Relaxed structures: P63/mmc Os(0001) on R-3c Al2O3(0001)

3 cells of Os(0001) on 1 of Al2O3(0001), with [01-10] along [1-210]; the film is strained by +0.5% and +0.5% in the plane and −0.1% along its normal. The learned potential PET-MAD placed the film on the substrate, for up to three pairs of terminations. DFT then relaxed up to 6 Å on each side of the interface, with the rest of the substrate held and the rest of the film rigid, and the same atoms of each slab alone.

The strained slab of P63/mmc Os(0001) alone (Os18), relaxed in r2SCAN+rVV10:
18
Lattice="4.7491 0 0 -2.3745 4.1128 0 0 0 24" pbc="T T F"
Os 1.581 0.004 6.677
Os -0.794 1.375 6.677
Os 1.581 2.746 6.677
Os -0.002 0.005 8.743
Os 2.373 1.376 8.743
Os -0.002 2.747 8.743
Os 1.58 0.003 10.888
Os 3.955 1.374 10.888
Os 1.58 2.745 10.888
Os -0.002 0.005 13.075
Os 2.373 1.376 13.075
Os -0.002 2.747 13.075
Os 1.582 0.006 15.251
Os -0.792 1.377 15.251
Os 1.582 2.748 15.251
Os 0.001 0.007 17.332
Os 2.375 1.378 17.332
Os 0 2.749 17.332
